Relaxed point defects in In2Se3 (R3m)

Each is one defect in a periodic cell, named by the atoms that it adds and removes. Nearby atoms may have rearranged, and its site needn't be the most stable one. Unless it was free, the lattice is the bulk crystal's, which may come from another functional.

One interstitial Li atom (In20LiSe30, charge +1), relaxed in r2SCAN+rVV10:
51
Lattice="10.0969 -3.4977 0 -4.0388 2.3318 -9.6624 0 13.9907 0" pbc="T T T"
Se 0.067 2.274 -9.607
Se 4.106 2.28 -9.612
Se -1.946 5.8 -9.628
Se 4.039 9.317 -9.576
Se 0.131 9.302 -9.528
Se 2.08 12.746 -9.476
In 4.1 6.908 -8.491
In -1.974 10.473 -8.477
In 6.139 10.489 -8.483
In 4.146 -0.028 -8.357
In -1.95 3.461 -8.422
In 2.096 3.451 -8.413
In 6.134 3.459 -8.416
In 0.086 6.912 -8.393
In 0.027 13.954 -8.363
In 2.108 10.441 -8.175
Se 3.932 6.947 -5.951
Se -2.072 3.483 -5.875
Se 1.957 3.467 -5.872
Se 6.012 3.47 -5.872
Se -1.986 10.444 -5.936
Se 6.006 10.523 -5.943
Se 3.984 -0.04 -5.817
Se -0.031 6.962 -5.846
Se -0.035 13.949 -5.822
Se 1.986 10.464 -5.679
In 6.023 8.158 -4.616
In 8.048 -2.279 -4.263
In 3.975 4.675 -4.287
In 8.04 4.672 -4.265
In 1.981 1.216 -4.202
In 6.005 1.191 -4.219
In -0.053 4.692 -4.218
In 1.95 8.17 -4.138
In -0.037 11.704 -4.137
In 4.008 11.718 -4.12
Se 6.014 5.937 -2.997
Se 7.962 9.364 -2.95
Se 6.055 -1.124 -2.853
Se -0.048 2.388 -2.868
Se 4.007 2.406 -2.873
Se 8.027 2.39 -2.877
Se 2.001 5.861 -2.864
Se 4.089 9.32 -2.925
Se -0.083 9.376 -2.833
Se 1.975 12.91 -2.807
Li 6.027 8.178 -1.667
Se 0.052 -0.001 -0.001
Se 6.101 3.436 -0.014
Se 0.076 6.94 -0.021
Se 2.093 10.471 -0.01

One interstitial Li atom (In20LiSe30, charge -1), loosely relaxed in r2SCAN+rVV10:
51
Lattice="10.0969 -3.4977 0 -4.0388 2.3318 -9.6624 0 13.9907 0" pbc="T T T"
Se 0.106 2.331 -9.652
Se 4.12 2.251 -9.597
Se -1.983 5.789 -9.592
Se 1.96 5.83 -9.633
Se 3.981 9.305 -9.636
Se 2.143 12.769 -9.593
Se -3.923 16.129 -9.564
Se -0.26 9.484 -9.002
In -1.946 3.407 -8.45
In 2.102 3.478 -8.459
In 4.042 6.944 -8.5
In 0.067 13.945 -8.493
In 4.204 -0.115 -8.436
In 6.105 3.48 -8.399
In 6.282 10.092 -8.438
In -0.014 6.981 -8.337
In 2.061 10.475 -8.334
In -2.638 11.007 -8.171
Se 4.003 -0.014 -5.901
Se -2.077 3.472 -5.899
Se 1.966 3.485 -5.921
Se 6.081 3.477 -5.858
Se 4.056 6.955 -5.942
Se 6.007 10.55 -5.851
Se -0.07 13.917 -5.929
Se -0.023 6.935 -5.785
Se 2.039 10.484 -5.776
Se -1.95 10.354 -5.669
In 8.028 -2.313 -4.275
In 1.957 1.19 -4.333
In 5.978 1.202 -4.26
In -0.099 4.662 -4.291
In 4.03 4.658 -4.347
In 2.039 8.182 -4.278
In 6.185 8.186 -4.304
In 4.061 11.719 -4.229
In -0.019 11.672 -4.128
In 8.115 4.709 -4.03
Se 6.052 -1.079 -2.857
Se 8.016 2.342 -2.857
Se -0.022 2.393 -2.93
Se 3.963 2.391 -2.935
Se 2.022 5.86 -2.922
Se 4.129 9.308 -2.917
Se 2.027 12.935 -2.909
Se 5.955 5.86 -2.824
Se 8.1 9.43 -2.822
Se 0.093 9.348 -2.744
Li 3.942 7.057 -1.805
Se 2.359 10.607 -0.394
Se 10.073 3.398 -0.015

One interstitial Li atom (In20LiSe30, atomic moments summing to 0.6 μB), relaxed in r2SCAN+rVV10:
51
Lattice="10.0969 -3.4977 0 -4.0388 2.3318 -9.6624 0 13.9907 0" pbc="T T T"
Se 0.087 2.325 -9.635
Se 4.104 2.278 -9.615
Se -1.983 5.795 -9.613
Se 2.005 5.829 -9.631
Se 4.043 9.295 -9.625
Se 2.106 12.78 -9.608
Se -3.964 16.229 -9.609
Se -0.155 9.43 -9.078
In 4.071 6.942 -8.456
In 6.216 10.304 -8.459
In 4.147 -0.062 -8.427
In -1.957 3.434 -8.44
In 2.098 3.482 -8.441
In 6.107 3.475 -8.403
In 0.091 13.975 -8.428
In 0.006 6.925 -8.348
In 2.121 10.496 -8.331
In -2.417 10.82 -8.263
Se 3.997 -0.008 -5.887
Se -2.083 3.461 -5.892
Se 1.965 3.472 -5.899
Se 6.068 3.474 -5.857
Se 4.037 6.96 -5.907
Se 6.038 10.471 -5.892
Se -0.049 13.927 -5.88
Se -0.024 6.927 -5.804
Se 2.024 10.493 -5.786
Se -1.963 10.397 -5.713
In 8.049 -2.315 -4.269
In 1.967 1.19 -4.273
In -0.092 4.651 -4.286
In 4.012 4.656 -4.33
In 2.013 8.189 -4.272
In 6.156 8.166 -4.293
In 4.034 11.718 -4.269
In 5.993 1.192 -4.231
In 8.091 4.671 -4.134
In -0.026 11.685 -4.113
Se 6.036 -1.125 -2.891
Se 8.026 2.344 -2.862
Se -0.029 2.393 -2.9
Se 3.98 2.391 -2.909
Se 2.009 5.865 -2.908
Se 4.091 9.344 -2.916
Se 2.027 12.902 -2.879
Se 5.979 5.857 -2.847
Se 0.043 9.345 -2.789
Se 8.062 9.421 -2.826
Li 3.962 7.051 -1.865
Se 2.23 10.593 -0.204
Se 10.077 3.405 -0.023
